Relaxed surfaces of MnFe14Al (Cmmm)

Miller indices refer to the conventional cell with roughly a = 5.7 Å, b = 8.0 Å, c = 8.0 Å. A slab's termination, or an adsorbate's site, needn't be the most stable one. Unless it was free, the lattice is the bulk crystal's, which may come from another functional.

A (001) slab (2 Al, 28 Fe and 2 Mn atoms, net moment 81.1 μB), relaxed in r2SCAN with the first 16 atoms held:
32
Lattice="4.9969 0 0 -1.6472 4.7176 0 0 0 28.4943" pbc="T T F"
Fe 0 0 11.194
Fe 2.498 0 11.194
Fe -0.824 2.359 11.194
Fe 1.675 2.359 11.194
Fe 0.834 1.175 13.155
Fe 3.336 1.18 13.247
Fe 0.014 3.538 13.247
Fe 2.516 3.543 13.155
Mn 0 0 15.248
Fe 2.498 0 15.248
Fe -0.824 2.359 15.248
Al 1.675 2.359 15.248
Fe 3.336 1.18 17.249
Fe 0.014 3.538 17.249
Fe 0.834 1.175 17.34
Fe 2.516 3.543 17.34
Mn 0 0 6.895
Al 1.675 2.359 6.986
Fe 2.498 0 7.341
Fe -0.824 2.359 7.341
Fe 0.829 1.168 9.165
Fe 3.334 1.181 9.192
Fe 0.016 3.537 9.192
Fe 2.52 3.55 9.165
Fe 0 0 19.331
Fe 2.498 0 19.289
Fe -0.824 2.359 19.289
Fe 1.675 2.359 19.316
Fe 0.835 1.176 21.29
Fe 3.333 1.182 21.267
Fe 0.017 3.536 21.267
Fe 2.515 3.542 21.29

A (111) slab (3 Al, 42 Fe and 3 Mn atoms, net moment 122.6 μB), relaxed in r2SCAN with the first 16 atoms held:
48
Lattice="4.9969 0 0 1.6472 9.3803 0 0 0 24.5401" pbc="T T F"
Fe 0.824 1.186 11.247
Al 3.322 1.186 11.247
Fe 4.983 3.509 11.234
Fe 1.647 5.876 11.247
Fe 4.146 5.876 11.247
Fe 5.81 8.162 11.218
Fe 2.481 3.591 11.276
Fe 3.308 8.244 11.259
Fe 2.481 6.981 13.248
Mn 0 0 13.285
Fe 2.498 0 13.285
Fe 1.661 2.323 13.272
Fe 4.163 2.4 13.323
Fe 0.824 4.69 13.285
Fe 3.322 4.69 13.285
Fe 4.983 7.058 13.298
Al 5.092 3.526 7.039
Fe 0.779 1.057 7.194
Fe 2.589 3.65 7.217
Fe 1.596 5.882 7.198
Fe 3.28 8.176 7.203
Fe 5.801 8.264 7.235
Fe 3.288 1.231 7.251
Fe 4.065 5.873 7.251
Fe 4.976 0.038 9.243
Mn 1.673 2.369 9.171
Fe 4.171 2.388 9.174
Fe 3.303 4.701 9.23
Fe 5.798 4.754 9.22
Fe 4.955 7.046 9.212
Fe 2.457 7.055 9.219
Fe 4.126 9.347 9.166
Fe 3.333 1.153 15.297
Fe 2.506 3.523 15.304
Fe 5.012 3.523 15.319
Fe 4.174 5.819 15.319
Fe 1.668 5.884 15.305
Al 3.275 8.181 15.346
Fe 0.841 1.209 15.365
Fe 5.775 8.186 15.392
Fe 4.182 2.308 17.304
Fe 1.686 2.391 17.326
Fe 0.885 4.69 17.277
Fe 3.371 4.663 17.289
Fe 1.704 9.356 17.273
Fe 2.564 0.141 17.352
Fe 2.352 6.892 17.365
Mn 4.844 7.026 17.587

A (010) slab (3 Al, 42 Fe and 3 Mn atoms, net moment 123.1 μB), relaxed in r2SCAN with the first 16 atoms held:
48
Lattice="5.7859 0 0 0 8.1077 0 0 0 24.466" pbc="T T F"
Fe 1.446 0 11.215
Fe 4.339 0 11.215
Fe 0 2.001 11.215
Fe 2.893 2.001 11.214
Fe 1.446 4.054 11.215
Fe 4.339 4.054 11.215
Fe 0 6.107 11.215
Fe 2.893 6.107 11.214
Al 0 0 13.252
Mn 2.893 0 13.252
Fe 1.452 2.093 13.252
Fe 4.334 2.093 13.252
Fe 0 4.054 13.252
Fe 2.893 4.054 13.252
Fe 1.452 6.015 13.252
Fe 4.334 6.015 13.252
Fe 1.473 0 6.975
Fe 4.313 0 6.975
Fe 0 2.023 7.234
Fe 2.893 2.014 7.235
Fe 1.461 4.054 7.192
Fe 4.325 4.054 7.192
Fe 0 6.084 7.234
Fe 2.893 6.094 7.235
Mn 0 0 9.08
Al 2.893 0 9.127
Fe 1.445 2.083 9.199
Fe 4.341 2.083 9.199
Fe 0 4.054 9.192
Fe 2.893 4.054 9.197
Fe 1.445 6.024 9.199
Fe 4.341 6.024 9.199
Fe 2.893 2.012 15.25
Fe 2.893 6.096 15.25
Fe 0 1.999 15.258
Fe 1.437 4.054 15.266
Fe 4.348 4.054 15.266
Fe 0 6.108 15.258
Fe 1.439 0 15.392
Fe 4.347 0 15.392
Fe 1.465 2.094 17.198
Fe 4.321 2.094 17.198
Fe 1.465 6.013 17.198
Fe 4.321 6.013 17.198
Fe 0 4.054 17.271
Fe 2.893 4.054 17.266
Mn 0 0 17.635
Al 2.893 0 17.563

A (110) slab (3 Al, 42 Fe and 3 Mn atoms, net moment 122.6 μB), relaxed in r2SCAN with the first 16 atoms held:
48
Lattice="4.9969 0 0 0 8.1077 0 0 0 27.2536" pbc="T T F"
Fe 0.014 2.001 11.858
Fe 2.516 2.093 11.862
Fe 2.516 6.015 11.862
Fe 0.014 6.107 11.858
Fe 0.851 0 13.037
Mn 3.35 0 13.037
Fe 0.851 4.054 13.037
Fe 3.35 4.054 13.037
Fe 1.689 2.001 14.217
Fe 4.184 2.093 14.212
Fe 4.184 6.015 14.212
Fe 1.689 6.107 14.217
Al 0.028 0 15.396
Fe 2.526 0 15.396
Fe 0.028 4.054 15.396
Fe 2.526 4.054 15.396
Fe 1.46 2.022 7.236
Fe 3.945 2.172 7.208
Fe 3.945 5.936 7.208
Fe 1.46 6.086 7.236
Mn 0.052 0 8.189
Fe 2.555 0 8.209
Fe 2.508 4.054 8.312
Fe 4.994 4.054 8.343
Fe 3.311 1.995 9.509
Fe 0.808 2.076 9.505
Fe 0.808 6.031 9.505
Fe 3.311 6.113 9.509
Fe 4.205 0 10.647
Al 1.713 0 10.654
Fe 1.664 4.054 10.695
Fe 4.159 4.054 10.706
Fe 3.356 2.001 16.575
Fe 0.866 2.085 16.571
Fe 0.866 6.023 16.571
Fe 3.356 6.107 16.575
Fe 4.227 0 17.737
Fe 1.703 4.054 17.749
Mn 1.721 0 17.756
Fe 4.203 4.054 17.751
Fe 4.96 1.991 18.965
Fe 2.44 2.084 19.007
Fe 2.44 6.023 19.007
Fe 4.96 6.117 18.965
Fe 1.003 4.054 20.017
Fe 3.521 4.054 20.021
Fe 0.965 0 20.091
Al 3.448 0 20.062

A (021) slab (3 Al, 42 Fe and 3 Mn atoms, net moment 124.6 μB), relaxed in r2SCAN with the first 16 atoms held:
48
Lattice="5.7859 0 0 -2.893 9.0738 0 0 0 24.2799" pbc="T T F"
Fe 1.446 2.707 10.78
Fe 4.339 2.707 10.78
Mn 0 7.244 10.78
Al 2.893 7.244 10.78
Fe 1.452 0.04 11.72
Fe 4.334 0.04 11.72
Fe 0 4.542 11.702
Fe 2.893 4.542 11.702
Fe 0 1.793 12.601
Fe 2.893 1.793 12.601
Fe -1.446 6.33 12.601
Fe 1.446 6.33 12.601
Fe 1.452 3.545 13.481
Fe 4.334 3.545 13.481
Fe 0 8.118 13.499
Fe 2.893 8.118 13.499
Mn 2.893 8.931 6.959
Al 0 9.057 7.131
Fe 1.438 4.455 7.295
Fe 4.348 4.455 7.295
Fe 1.401 1.849 8.034
Fe 4.386 1.848 8.034
Fe 2.893 6.31 8.114
Fe 0 6.364 8.068
Fe -1.462 8.159 8.917
Fe 1.462 8.158 8.917
Fe 0 3.59 8.98
Fe 2.893 3.582 8.971
Fe 0 0.86 9.858
Fe 2.893 0.875 9.855
Fe -1.444 5.374 9.866
Fe 1.444 5.374 9.866
Fe 1.445 0.872 14.418
Fe 4.341 0.872 14.418
Al 0 5.383 14.461
Mn 2.893 5.39 14.486
Fe 0 2.724 15.318
Fe 2.893 2.704 15.336
Fe -1.436 7.291 15.351
Fe 1.436 7.291 15.351
Fe 2.893 9.049 16.273
Fe 0 9.064 16.256
Fe 1.433 4.441 16.384
Fe 4.353 4.441 16.384
Fe 1.422 1.84 17.028
Fe 4.363 1.84 17.028
Fe 0 6.386 17.039
Fe 2.893 6.373 17.022

A (100) slab (4 Al, 56 Fe and 4 Mn atoms, net moment 166.1 μB), relaxed in r2SCAN with the first 32 atoms held:
64
Lattice="8.1077 0 0 0 8.1486 0 0 0 24.4112" pbc="T T F"
Mn 0 0 10.033
Fe 4.054 0 10.033
Fe 2.001 2.037 10.033
Fe 6.107 2.037 10.033
Al 0 4.074 10.033
Fe 4.054 4.074 10.033
Fe 2.001 6.111 10.033
Fe 6.107 6.111 10.033
Fe 2.093 0 11.474
Fe 6.015 0 11.474
Fe 0 2.037 11.479
Fe 4.054 2.037 11.479
Fe 2.093 4.074 11.485
Fe 6.015 4.074 11.485
Fe 0 6.111 11.479
Fe 4.054 6.111 11.479
Al 0 0 12.926
Fe 4.054 0 12.926
Fe 2.001 2.037 12.926
Fe 6.107 2.037 12.926
Mn 0 4.074 12.926
Fe 4.054 4.074 12.926
Fe 2.001 6.112 12.926
Fe 6.107 6.112 12.926
Fe 2.093 0 14.378
Fe 6.015 0 14.378
Fe 0 2.037 14.372
Fe 4.054 2.037 14.372
Fe 2.093 4.074 14.367
Fe 6.015 4.074 14.367
Fe 0 6.111 14.372
Fe 4.054 6.111 14.372
Mn 0 4.074 6.933
Al 0 0 7.147
Fe 2.016 2.014 7.235
Fe 6.092 2.014 7.235
Fe 4.054 4.074 7.225
Fe 2.016 6.135 7.235
Fe 6.092 6.135 7.235
Fe 4.054 0 7.255
Fe 0 2.061 8.534
Fe 2.057 4.074 8.537
Fe 6.051 4.074 8.537
Fe 0 6.087 8.534
Fe 2.068 0 8.566
Fe 6.039 0 8.566
Fe 4.054 2.04 8.587
Fe 4.054 6.109 8.587
Mn 0 0 15.791
Fe 4.054 0 15.832
Fe 1.977 2.072 15.847
Fe 6.131 2.072 15.847
Al 0 4.074 15.841
Fe 4.054 4.074 15.832
Fe 1.977 6.076 15.847
Fe 6.131 6.076 15.847
Fe 2.068 0 17.194
Fe 6.04 0 17.194
Fe 4.054 2.036 17.18
Fe 4.054 6.113 17.18
Fe 0 1.93 17.28
Fe 2.167 4.074 17.253
Fe 5.941 4.074 17.253
Fe 0 6.219 17.28

A (011) slab (4 Al, 56 Fe and 4 Mn atoms, net moment 165.9 μB), relaxed in r2SCAN with the first 32 atoms held:
64
Lattice="5.7859 0 0 0 11.495 0 0 0 24.403" pbc="T T F"
Al 0 2.888 10.032
Mn 2.893 2.888 10.032
Fe 0 5.744 10.014
Fe 2.893 5.744 10.014
Fe 0 8.636 10.032
Fe 2.893 8.636 10.032
Fe 0 0.033 10.05
Fe 2.893 0.033 10.051
Fe 1.441 10.019 11.422
Fe 4.345 10.019 11.422
Fe 1.446 1.444 11.469
Fe 4.339 1.444 11.469
Fe 1.452 4.364 11.516
Fe 4.334 4.364 11.516
Fe 1.446 7.192 11.469
Fe 4.339 7.192 11.469
Mn 0 0 12.906
Al 2.893 0 12.906
Fe 0 2.856 12.887
Fe 2.893 2.855 12.888
Fe 0 5.747 12.906
Fe 2.893 5.747 12.906
Fe 0 8.639 12.924
Fe 2.893 8.64 12.924
Fe 1.446 4.303 14.343
Fe 4.339 4.303 14.343
Fe 1.452 7.131 14.296
Fe 4.334 7.131 14.296
Fe 1.446 10.051 14.343
Fe 4.339 10.051 14.343
Fe 1.441 1.476 14.389
Fe 4.345 1.476 14.389
Mn 0 5.784 6.998
Fe 0 0.006 7.249
Fe 2.893 0.014 7.224
Al 2.893 5.811 7.16
Fe 0 2.875 7.254
Fe 2.893 2.922 7.267
Fe 2.893 8.619 7.278
Fe 0 8.652 7.255
Fe 1.449 1.412 8.533
Fe 4.337 1.412 8.533
Fe 1.433 4.34 8.544
Fe 4.353 4.34 8.544
Fe 1.424 7.228 8.608
Fe 4.362 7.228 8.608
Fe 1.451 10.075 8.597
Fe 4.335 10.075 8.597
Fe 2.893 11.489 15.749
Fe 0 2.892 15.814
Fe 2.893 2.882 15.804
Fe 2.893 5.74 15.783
Fe 0 5.774 15.794
Al 0 8.586 15.842
Mn 2.893 8.591 15.84
Fe 0 11.453 15.781
Fe 1.452 1.409 17.145
Fe 4.334 1.409 17.145
Fe 1.442 4.303 17.15
Fe 4.344 4.303 17.15
Fe 1.487 7.005 17.244
Fe 4.299 7.005 17.244
Fe 1.517 10.214 17.235
Fe 4.269 10.214 17.235

A (201) slab (4 Al, 56 Fe and 4 Mn atoms, net moment 167.2 μB), relaxed in r2SCAN with the first 24 atoms held:
64
Lattice="8.1486 0 0 4.0743 8.6083 0 0 0 24.489" pbc="T T F"
Fe 4.074 2.459 10.563
Fe 8.149 2.455 10.573
Fe 6.112 6.724 10.555
Fe 10.186 6.724 10.555
Mn 0 0 11.227
Al 4.074 0 11.227
Fe 2.037 4.304 11.227
Fe 6.111 4.304 11.227
Fe 2.037 1.885 11.9
Fe 6.111 1.885 11.9
Fe 8.149 6.149 11.892
Fe 4.074 6.153 11.881
Fe 4.074 3.818 12.589
Fe 8.149 3.818 12.589
Fe 6.111 8.122 12.589
Fe 10.186 8.122 12.589
Fe 4.074 1.483 13.298
Fe 8.149 1.487 13.287
Fe 6.111 5.751 13.279
Fe 10.186 5.751 13.279
Fe 2.037 3.332 13.952
Fe 6.111 3.332 13.952
Al 4.074 7.636 13.952
Mn 8.149 7.636 13.952
Fe 2.025 1.885 7.129
Fe 6.124 1.885 7.129
Fe 4.074 5.928 7.232
Fe 8.149 5.978 7.191
Fe 4.074 3.506 7.842
Fe 8.149 3.517 7.839
Fe 6.108 7.738 7.869
Fe 10.189 7.738 7.869
Mn 4.074 0.96 8.327
Al 8.149 0.978 8.375
Fe 6.118 5.265 8.433
Fe 10.179 5.265 8.433
Fe 2.034 2.888 9.216
Fe 6.115 2.888 9.216
Fe 4.074 7.173 9.166
Fe 8.149 7.152 9.167
Fe 2.038 0.498 9.824
Fe 6.111 0.498 9.824
Fe 4.074 4.8 9.853
Fe 8.149 4.8 9.857
Fe 2.032 0.908 14.624
Fe 6.116 0.908 14.624
Fe 8.149 5.187 14.634
Fe 4.074 5.196 14.689
Fe 4.074 2.842 15.275
Fe 8.149 2.843 15.285
Fe 6.091 7.147 15.348
Fe 10.206 7.147 15.348
Fe 8.149 0.542 16.094
Fe 4.074 0.557 16.09
Fe 6.127 4.781 16.077
Fe 10.17 4.781 16.077
Fe 2.034 2.319 16.626
Fe 6.115 2.319 16.626
Al 8.149 6.645 16.729
Mn 4.074 6.615 16.879
Fe 4.074 3.929 17.281
Fe 8.149 3.998 17.276
Fe 6.114 8.501 17.262
Fe 10.183 8.501 17.262

A (112) slab (4 Al, 56 Fe and 4 Mn atoms, net moment 164.7 μB), relaxed in r2SCAN with the first 24 atoms held:
64
Lattice="4.9969 0 0 -1.7026 12.4402 0 0 0 25.8567" pbc="T T F"
Fe 4.163 4.811 10.936
Fe 1.661 4.874 11.003
Fe 0.813 11.117 11.036
Fe 3.308 11.061 10.964
Fe 1.675 0.853 11.752
Fe 4.173 0.853 11.752
Fe 0.824 7.073 11.752
Al 3.322 7.073 11.752
Fe 0.834 3.029 12.468
Fe 3.336 3.085 12.54
Fe -0.014 9.272 12.501
Fe 2.481 9.335 12.567
Mn 0 5.284 13.289
Fe 2.498 5.284 13.289
Fe -0.851 11.504 13.289
Fe 1.647 11.504 13.289
Fe 2.516 1.233 14.011
Fe 1.661 7.483 14.038
Fe 0.014 1.296 14.077
Fe -0.834 7.539 14.111
Al 1.675 3.495 14.827
Fe 4.173 3.495 14.827
Fe 0.824 9.715 14.827
Fe 3.322 9.715 14.827
Mn 0.303 0.04 6.989
Fe 2.818 0.141 7.244
Fe 1.77 6.017 7.205
Fe -0.722 6.231 7.257
Fe 0.823 8.242 7.845
Fe 1.682 2.202 7.912
Fe 4.178 2.207 7.917
Fe 3.326 8.42 7.971
Fe 3.261 4.398 8.631
Al 0.037 10.624 8.566
Fe 0.759 4.397 8.707
Fe 2.534 10.736 8.658
Fe 2.494 6.593 9.397
Fe 0.861 0.443 9.455
Fe 3.36 0.418 9.48
Fe 0 6.637 9.486
Fe -0.019 2.618 10.197
Fe 2.486 2.642 10.209
Fe -0.829 8.885 10.192
Mn 1.674 8.884 10.167
Fe 3.334 5.695 15.587
Fe -0.031 11.934 15.609
Fe 2.466 11.903 15.568
Fe 0.841 5.758 15.658
Fe 2.478 7.945 16.337
Fe 0.782 1.686 16.365
Mn 3.28 1.725 16.362
Fe -0.019 7.954 16.367
Fe 0.032 3.933 17.101
Fe 1.734 10.179 17.15
Fe 2.552 4.007 17.23
Fe -0.751 10.149 17.171
Fe 1.654 6.227 17.913
Fe 4.145 6.156 17.887
Fe 0.721 12.32 17.878
Al 3.211 12.326 18.025
Fe 1.55 2.111 18.512
Fe 4.014 2.26 18.606
Fe 0.698 8.448 18.564
Fe 3.188 8.367 18.557

A (101) slab (5 Al, 70 Fe and 5 Mn atoms, net moment 205.9 μB), relaxed in r2SCAN with the first 32 atoms held:
80
Lattice="8.1486 0 0 0 9.9605 0 0 0 24.9346" pbc="T T F"
Fe 0 7.42 10.644
Mn 0 0 10.687
Al 4.074 0 10.687
Fe 0 2.54 10.73
Fe 4.074 2.547 10.721
Fe 0 4.98 10.687
Fe 4.074 4.98 10.687
Fe 4.074 7.414 10.654
Fe 2.037 1.629 11.85
Fe 6.111 1.629 11.85
Fe 2.037 4.14 11.865
Fe 6.111 4.14 11.865
Fe 2.037 6.651 11.88
Fe 6.112 6.651 11.88
Fe 2.037 9.12 11.865
Fe 6.111 9.12 11.865
Fe 0 3.3 13.042
Fe 4.074 3.3 13.042
Fe 0 5.733 13.009
Fe 4.074 5.74 12.999
Al 0 8.28 13.042
Mn 4.074 8.28 13.042
Fe 0 0.866 13.076
Fe 4.074 0.86 13.085
Fe 2.037 2.459 14.22
Fe 6.111 2.459 14.22
Fe 2.037 4.971 14.235
Fe 6.111 4.971 14.235
Fe 2.037 7.44 14.22
Fe 6.111 7.44 14.22
Fe 2.037 9.909 14.204
Fe 6.112 9.909 14.204
Fe 2.102 2.786 7.218
Fe 6.047 2.786 7.218
Fe 2.034 7.674 7.23
Fe 6.114 7.674 7.23
Fe 2.061 0.178 7.264
Fe 6.087 0.178 7.264
Fe 2.008 5.222 7.251
Fe 6.141 5.222 7.251
Al 0 1.661 8.24
Fe 4.074 9.044 8.247
Fe 0 9.067 8.245
Mn 4.074 1.629 8.298
Fe 0 4.186 8.311
Fe 4.074 4.175 8.304
Fe 0 6.626 8.268
Fe 4.074 6.617 8.298
Fe 2.029 0.861 9.499
Fe 6.12 0.861 9.499
Fe 2.033 3.333 9.508
Fe 6.116 3.333 9.508
Fe 2.036 5.835 9.533
Fe 6.113 5.835 9.533
Fe 2.037 8.337 9.534
Fe 6.111 8.337 9.534
Fe 0 4.034 15.322
Fe 0 1.603 15.392
Fe 4.074 1.622 15.39
Fe 4.074 4.042 15.416
Mn 0 6.575 15.378
Al 4.074 6.565 15.357
Fe 0 9.124 15.417
Fe 4.074 9.123 15.405
Fe 2.035 0.841 16.598
Fe 6.113 0.841 16.598
Fe 2.018 3.351 16.61
Fe 6.131 3.351 16.61
Fe 2.047 8.297 16.57
Fe 6.101 8.297 16.57
Fe 2.015 5.887 16.693
Fe 6.134 5.887 16.693
Fe 4.074 2.285 17.612
Fe 0 2.242 17.651
Al 0 4.762 17.697
Fe 0 7.275 17.736
Fe 4.074 7.403 17.724
Fe 0 9.743 17.673
Fe 4.074 9.804 17.661
Mn 4.074 4.862 17.843

A (131) slab (5 Al, 70 Fe and 5 Mn atoms, net moment 206.6 μB), relaxed in r2SCAN with the first 32 atoms held:
80
Lattice="9.5238 0 0 -4.3793 8.5291 0 0 0 24.9064" pbc="T T F"
Mn 0 0 10.686
Fe 4.762 0 10.686
Fe 6.07 2.144 10.693
Fe 1.344 2.156 10.708
Fe -2.19 4.265 10.686
Fe 2.572 4.265 10.686
Fe -0.926 6.386 10.679
Fe 3.801 6.373 10.665
Fe 4.683 3.871 11.846
Fe 3.451 1.772 11.863
Fe 8.213 1.772 11.863
Fe -0.047 3.893 11.855
Fe 1.261 6.036 11.863
Al 6.023 6.036 11.863
Fe -2.16 8.202 11.879
Fe 2.569 8.18 11.87
Fe 0.832 1.4 13.032
Fe 5.558 1.388 13.018
Fe 2.14 3.544 13.039
Mn 6.902 3.544 13.039
Fe 3.448 5.687 13.046
Fe -0.05 7.808 13.039
Fe 4.712 7.808 13.039
Fe -1.278 5.7 13.06
Fe 3.019 1.051 14.216
Al 7.781 1.051 14.216
Fe -0.403 3.217 14.232
Fe 4.327 3.195 14.223
Fe 0.829 5.316 14.216
Fe 5.591 5.316 14.216
Fe -2.668 7.437 14.208
Fe 2.061 7.414 14.199
Fe -0.422 3 7.065
Al -2.708 7.306 7.144
Fe 2.888 0.967 7.225
Fe 5.316 5.203 7.218
Fe 7.707 1.014 7.318
Fe 4.196 3.028 7.252
Fe 0.792 5.188 7.266
Fe 2.035 7.373 7.275
Fe 0.499 0.743 8.206
Mn -1.732 4.973 8.187
Fe 5.172 0.761 8.302
Fe 1.691 2.875 8.329
Fe 6.411 2.853 8.321
Fe 3.011 5.007 8.319
Fe -0.404 7.183 8.274
Fe 4.32 7.147 8.353
Fe 2.56 0.33 9.512
Fe 7.291 0.321 9.514
Al -0.871 2.464 9.494
Fe 3.858 2.476 9.532
Fe 0.433 4.645 9.54
Fe 5.18 4.611 9.528
Fe -3.07 6.718 9.51
Fe 1.663 6.753 9.516
Fe 0.499 0.739 15.374
Fe 5.219 0.725 15.377
Fe 1.736 2.836 15.376
Fe 6.472 2.867 15.439
Fe 2.966 4.95 15.359
Fe -1.769 4.979 15.365
Fe -0.469 7.123 15.369
Mn 4.288 7.129 15.427
Fe -0.894 2.436 16.546
Fe 2.583 0.319 16.599
Fe 3.832 2.4 16.615
Fe 0.397 4.587 16.572
Fe -3.016 6.735 16.616
Fe 1.679 6.713 16.569
Fe 7.269 0.311 16.682
Al 5.119 4.622 16.707
Fe 0.085 0.112 17.587
Fe 4.821 0.135 17.64
Fe -1.92 4.408 17.615
Fe 2.62 4.399 17.624
Fe 1.371 2.269 17.659
Fe -0.788 6.556 17.655
Fe 3.82 6.612 17.78
Mn 6.158 2.276 17.873

A (010) slab (6 Al, 84 Fe and 6 Mn atoms, net moment 246.8 μB), relaxed in r2SCAN:
96
Lattice="5.7859 0 0 0 16.2153 0 0 0 26.5029" pbc="T T F"
Mn 0 7.919 7.061
Al 2.893 8.067 7.15
Fe 1.421 10.133 7.393
Fe 4.365 10.133 7.393
Fe 0 12.122 7.354
Fe 2.893 12.129 7.361
Fe 1.426 14.098 7.353
Fe 4.36 14.098 7.353
Fe 1.436 16.199 8.939
Fe 4.35 16.199 8.939
Fe 0 2.029 9.128
Fe 2.893 2.022 9.143
Fe 1.448 4.063 9.095
Fe 4.338 4.063 9.095
Fe 2.893 6.122 9.113
Fe 0 6.088 9.153
Fe 1.431 8.1 9.153
Fe 4.355 8.1 9.153
Fe 1.44 12.152 9.349
Fe 4.346 12.152 9.349
Fe 0 14.206 9.291
Fe 2.893 14.208 9.279
Fe 0 10.11 9.363
Fe 2.893 10.12 9.364
Al 0 0.026 11.075
Mn 2.893 0.024 11.066
Fe 1.444 2.105 11.096
Fe 4.342 2.105 11.096
Fe 0 4.073 11.097
Fe 2.893 4.073 11.099
Fe 1.445 6.046 11.137
Fe 4.341 6.046 11.137
Mn 2.893 8.127 11.23
Al 0 8.135 11.255
Fe 1.449 14.158 11.321
Fe 4.337 14.158 11.321
Fe 1.45 10.208 11.38
Fe 4.336 10.208 11.38
Fe 0 12.181 11.371
Fe 2.893 12.184 11.36
Fe 0 2.021 13.116
Fe 2.893 2.015 13.114
Fe 1.444 4.074 13.132
Fe 4.342 4.074 13.132
Fe 1.439 0.012 13.179
Fe 4.347 0.012 13.179
Fe 0 6.126 13.17
Fe 2.893 6.125 13.162
Fe 1.454 8.119 13.324
Fe 4.332 8.119 13.324
Fe 0 14.232 13.341
Fe 2.893 14.234 13.333
Fe 0 10.123 13.389
Fe 2.893 10.129 13.387
Fe 1.449 12.182 13.371
Fe 4.337 12.182 13.371
Fe 1.443 2.101 15.123
Fe 4.343 2.101 15.123
Fe 0 4.077 15.143
Fe 2.893 4.074 15.132
Al 2.893 0.028 15.248
Fe 1.444 6.05 15.182
Fe 4.342 6.05 15.182
Mn 0 0.019 15.273
Mn 0 8.132 15.437
Al 2.893 8.134 15.428
Fe 1.449 10.213 15.407
Fe 4.337 10.213 15.407
Fe 0 12.181 15.404
Fe 2.893 12.181 15.406
Fe 1.448 14.153 15.366
Fe 4.338 14.153 15.366
Fe 0 2.013 17.139
Fe 2.893 2.002 17.14
Fe 1.453 4.044 17.154
Fe 4.333 4.044 17.154
Fe 0 6.1 17.224
Fe 2.893 6.098 17.212
Fe 1.462 16.207 17.35
Fe 4.324 16.207 17.35
Fe 0 10.129 17.359
Fe 2.893 10.136 17.374
Fe 1.445 12.171 17.408
Fe 4.341 12.171 17.408
Fe 0 14.23 17.389
Fe 2.893 14.196 17.35
Fe 1.457 8.091 17.564
Fe 4.329 8.091 17.564
Fe 1.472 2.026 19.11
Fe 4.314 2.026 19.11
Fe 0 4.021 19.142
Fe 2.893 4.015 19.149
Fe 1.467 5.99 19.15
Fe 4.319 5.99 19.15
Mn 2.893 16.027 19.442
Al 0 16.175 19.353
